Relaxed structures: Si0.09375Ge0.90625/Si0.46875Ge0.53125 on Si0.375Ge0.625(001)

Each layer is strained to the substrate's lattice, and an alloy is one quasirandom cell.

Bulk Si0.09375Ge0.90625, strained in its (001) plane (29 Ge and 3 Si atoms), relaxed in r2SCAN+rVV10:
32
Lattice="7.8743 0 0 0 7.8743 0 0 0 11.3419" pbc="T T T"
Si 0.021 0.004 0.738
Ge 3.914 0.003 0.738
Ge 3.942 3.933 0.714
Ge 7.87 3.933 0.715
Si 1.943 0.001 2.105
Ge 5.932 0.026 2.127
Ge 1.969 3.937 2.126
Ge 5.906 3.91 2.15
Ge 1.964 1.938 3.515
Si 5.909 1.963 3.537
Ge 1.964 5.937 3.515
Ge 5.909 5.911 3.54
Ge 3.959 1.961 4.926
Ge 7.851 1.965 4.931
Ge 0.004 5.909 4.957
Ge 3.932 5.914 4.951
Ge 3.941 0.006 6.373
Ge 7.871 0.006 6.372
Ge 0.001 3.932 6.367
Ge 3.937 3.932 6.368
Ge 1.968 0.005 7.792
Ge 5.906 0 7.797
Ge 1.964 3.932 7.798
Ge 5.911 3.937 7.803
Ge 1.964 1.965 9.223
Ge 5.912 1.96 9.228
Ge 1.964 5.91 9.221
Ge 5.912 5.914 9.227
Ge 3.934 1.963 10.639
Ge 3.938 5.911 10.644
Ge 0.004 1.937 10.664
Ge 0 5.937 10.669

Bulk Si0.46875Ge0.53125, strained in its (001) plane (17 Ge and 15 Si atoms), relaxed in r2SCAN+rVV10:
32
Lattice="7.8743 0 0 0 7.8743 0 0 0 11.0407" pbc="T T T"
Ge 3.972 0.012 0.655
Ge 7.84 0.014 0.714
Ge 0.026 3.924 0.714
Ge 3.91 3.926 0.655
Ge 1.985 0.004 2.076
Si 5.888 0.03 2.096
Si 1.985 3.932 2.075
Ge 5.888 3.908 2.097
Si 5.875 1.94 3.472
Ge 1.999 1.999 3.472
Ge 1.999 5.874 3.474
Ge 5.875 5.937 3.473
Si 3.962 1.968 4.849
Ge 7.847 1.968 4.85
Ge 0 5.905 4.887
Si 3.938 5.905 4.882
Si 0.024 0.012 6.243
Si 3.913 0.011 6.189
Si 3.97 3.925 6.189
Si 7.843 3.924 6.243
Si 1.984 0.031 7.564
Ge 5.891 0.026 7.57
Ge 1.984 3.907 7.563
Si 5.891 3.91 7.57
Si 1.999 1.941 8.948
Si 5.876 1.996 8.948
Ge 2 5.936 8.949
Ge 5.875 5.875 8.949
Ge 0 1.969 10.295
Si 3.937 1.969 10.297
Si 3.941 5.906 10.345
Ge 7.87 5.906 10.348

A superlattice of the two layers (70 Ge and 26 Si atoms), relaxed in r2SCAN:
96
Lattice="7.8743 0 0 0 7.8743 0 0 0 33.5739" pbc="T T T"
Ge 3.914 0.006 0.716
Ge 3.954 3.928 0.69
Ge 7.86 3.927 0.729
Si 0.022 0.008 0.751
Si 1.95 0.006 2.101
Ge 5.926 0.026 2.126
Ge 1.978 3.93 2.116
Ge 5.898 3.909 2.159
Ge 1.968 1.938 3.514
Si 5.905 1.96 3.539
Ge 1.968 5.936 3.505
Ge 5.906 5.912 3.54
Ge 3.96 1.961 4.928
Ge 7.851 1.964 4.927
Ge 0.006 5.909 4.949
Ge 3.931 5.913 4.95
Ge 3.94 0.005 6.373
Ge 7.872 0.005 6.368
Ge 0.001 3.932 6.363
Ge 3.936 3.932 6.368
Ge 1.968 0.005 7.791
Ge 5.907 -0.001 7.795
Ge 1.963 3.932 7.797
Ge 5.911 3.937 7.802
Ge 1.964 1.964 9.222
Ge 5.911 1.96 9.227
Ge 1.964 5.91 9.221
Ge 5.912 5.914 9.227
Ge 3.933 1.963 10.64
Ge 3.938 5.911 10.644
Ge 0.005 1.937 10.663
Ge 0.001 5.937 10.667
Si 0.02 0.003 12.076
Ge 3.915 0.003 12.081
Ge 3.94 3.934 12.057
Ge 7.872 3.934 12.055
Si 1.939 0 13.441
Ge 5.935 0.027 13.47
Ge 1.966 3.939 13.473
Ge 5.908 3.911 13.486
Ge 1.958 1.931 14.852
Si 5.914 1.968 14.874
Ge 1.958 5.945 14.861
Ge 5.915 5.907 14.877
Ge 3.959 1.959 16.251
Ge 7.85 1.965 16.277
Ge 3.937 5.918 16.283
Ge 7.873 5.912 16.31
Ge 3.971 0.01 17.709
Ge 7.839 0.011 17.732
Ge 0.021 3.929 17.721
Ge 3.914 3.93 17.688
Ge 1.976 0.005 19.105
Si 5.897 0.025 19.128
Si 1.978 3.932 19.092
Ge 5.894 3.913 19.122
Si 5.878 1.942 20.493
Ge 1.996 2.002 20.495
Ge 1.996 5.872 20.495
Ge 5.878 5.936 20.503
Si 3.962 1.969 21.867
Ge 7.847 1.969 21.874
Ge 0.001 5.904 21.912
Si 3.936 5.905 21.901
Si 3.912 0.011 23.204
Si 3.97 3.926 23.206
Si 0.025 0.013 23.262
Si 7.843 3.924 23.263
Si 1.985 0.031 24.579
Ge 5.89 0.026 24.583
Ge 1.985 3.907 24.578
Si 5.89 3.91 24.583
Si 1.999 1.941 25.959
Si 5.876 1.997 25.958
Ge 1.999 5.936 25.961
Ge 5.874 5.874 25.96
Ge 0 1.97 27.305
Si 3.937 1.971 27.306
Si 3.941 5.904 27.355
Ge 7.869 5.905 27.359
Ge 3.973 0.013 28.699
Ge 3.909 3.926 28.71
Ge 7.838 0.015 28.761
Ge 0.027 3.924 28.766
Ge 1.987 0.004 30.115
Si 5.886 0.032 30.142
Si 1.984 3.932 30.132
Ge 5.89 3.905 30.152
Si 5.875 1.934 31.527
Ge 2.001 1.989 31.52
Ge 2.001 5.884 31.52
Ge 5.875 5.942 31.518
Ge 7.852 1.935 32.899
Si 3.959 1.961 32.894
Si 3.941 5.911 32.918
Ge 7.873 5.936 32.927
